Relaxed structures from a DFT study of the ligand transfer F* + SnCl4 → Cl* + SnFCl3, which hands Cl to a top Zn atom (originally bonded to 4 F and 1 O) on fluorinated wurtzite ZnO(10-10), with 11.9 F per nm²

They can include metastable forms and reference structures, such as a clean host or a free molecule. Learned potentials proposed many of the starting structures, and made any amorphous part.

A slab (ClF31O48Zn64), relaxed in r2SCAN+rVV10 with the first 72 atoms held:
144
Lattice="12.232 0 0 -5.4269 10.9622 0 0 0 32.5" pbc="T T F"
F 7.604 2.604 6
F 3.189 5.344 6
F -1.225 8.085 6
F 6.592 10.825 6
F 5.708 0.108 6.566
F 1.293 2.848 6.566
F 9.11 5.589 6.566
F 4.696 8.329 6.566
Zn 0.763 1.065 7.164
Zn 8.58 3.806 7.164
Zn 4.166 6.546 7.164
Zn -0.249 9.287 7.164
Zn 6.806 1.475 7.353
Zn 2.391 4.216 7.353
Zn -2.023 6.957 7.353
Zn 5.794 9.697 7.353
O 2.419 0.333 7.753
O 10.237 3.073 7.753
O 5.822 5.814 7.753
O 1.407 8.554 7.753
F 8.484 0.379 7.923
F 4.069 3.119 7.923
F -0.345 5.86 7.923
F 7.472 8.6 7.923
O 11.643 0.29 8.563
Zn 10.093 1.431 8.645
O 7.228 3.031 8.563
Zn 5.678 4.171 8.645
O 2.813 5.771 8.563
Zn 1.264 6.912 8.645
O -1.601 8.512 8.563
Zn -3.151 9.652 8.645
Zn 3.641 1.34 8.679
Zn -0.774 4.081 8.679
Zn 7.043 6.822 8.679
Zn 2.629 9.562 8.679
F 5.519 0.695 8.988
F 1.105 3.436 8.988
F 8.922 6.176 8.988
F 4.507 8.917 8.988
Zn 12.2 0.006 10.413
Zn 7.785 2.747 10.413
Zn 3.371 5.487 10.413
Zn -1.044 8.228 10.413
O 9.46 1.704 10.505
O 5.045 4.444 10.505
O 0.63 7.185 10.505
O -3.784 9.925 10.505
O 3.331 1.725 10.573
O -1.083 4.466 10.573
O 6.734 7.206 10.573
O 2.319 9.947 10.573
Zn 6.114 0.017 10.766
Zn 1.699 2.757 10.766
Zn -2.716 5.498 10.766
Zn 5.102 8.238 10.766
Zn 9.171 0.023 11.44
Zn 10.832 2.724 11.447
Zn 4.756 2.763 11.44
Zn 0.342 5.504 11.44
Zn 6.417 5.465 11.447
Zn -4.073 8.244 11.44
Zn 2.002 8.205 11.447
Zn -2.412 10.946 11.447
O 0.27 1.677 11.48
O 6.446 1.766 11.519
O 8.087 4.417 11.48
O 2.031 4.507 11.519
O -2.384 7.247 11.519
O 3.673 7.158 11.48
O -0.742 9.898 11.48
O 5.433 9.988 11.519
O 2.48 0.296 13.341
O 8.662 0.386 13.31
Zn 0.796 1.329 13.347
O 10.297 3.031 13.343
O 4.249 3.13 13.308
O 5.893 5.776 13.345
O -0.164 5.871 13.31
Zn 4.206 6.804 13.344
O 1.466 8.519 13.338
O 7.658 8.603 13.31
Zn -0.216 9.553 13.347
Zn 6.984 1.406 13.374
Zn 8.614 4.069 13.352
Zn 2.572 4.151 13.375
Zn -1.842 6.892 13.376
Zn 5.984 9.629 13.372
Zn 2.906 9.594 14.044
Zn 3.909 1.382 14.057
Zn -0.505 4.12 14.05
Zn 7.34 6.844 14.056
O 5.546 0.343 14.215
O 1.134 3.084 14.206
O 8.976 5.81 14.229
O 4.544 8.561 14.198
O 11.676 0.334 14.333
O 7.258 3.071 14.328
O 2.844 5.82 14.33
O -1.567 8.558 14.336
Zn 9.996 1.366 14.422
Zn 5.584 4.108 14.424
Zn 1.168 6.854 14.418
Zn -3.246 9.591 14.421
F 3.297 2.053 15.833
F 6.742 7.539 15.824
F 2.295 10.23 15.833
F -1.057 4.755 15.856
Zn 1.419 2.725 16.104
Zn 9.299 5.434 16.139
Zn 4.863 8.183 16.087
Zn 0.42 10.929 16.109
Zn 0.084 0.065 16.187
Zn 7.885 2.803 16.188
Zn 3.473 5.548 16.185
Zn -0.935 8.293 16.19
O 9.416 1.638 16.27
O 5.004 4.391 16.264
O 0.625 7.163 16.268
O -3.8 9.884 16.269
F 6.271 1.74 16.883
F 1.844 4.501 16.889
F -2.551 7.234 16.876
F 5.272 9.958 16.864
O 0.2 1.727 17.049
O 7.995 4.476 17.01
O 3.646 7.203 17.046
O -0.788 9.939 17.072
Zn 9.011 0.067 17.451
Zn 4.6 2.838 17.473
Zn 0.236 5.654 17.506
Zn 8.008 8.321 17.47
Zn 2.003 7.959 17.638
Zn 10.763 2.376 17.673
Zn 6.359 5.191 17.652
Zn -2.447 10.657 17.665
F 3.5 1.479 18.263
F 6.892 6.969 18.256
F 2.469 9.721 18.283
Cl -1.208 4.397 18.718
F 9.854 1.116 18.829
F 5.412 3.968 18.818
F 1.096 6.764 18.843
F -3.423 9.449 18.823
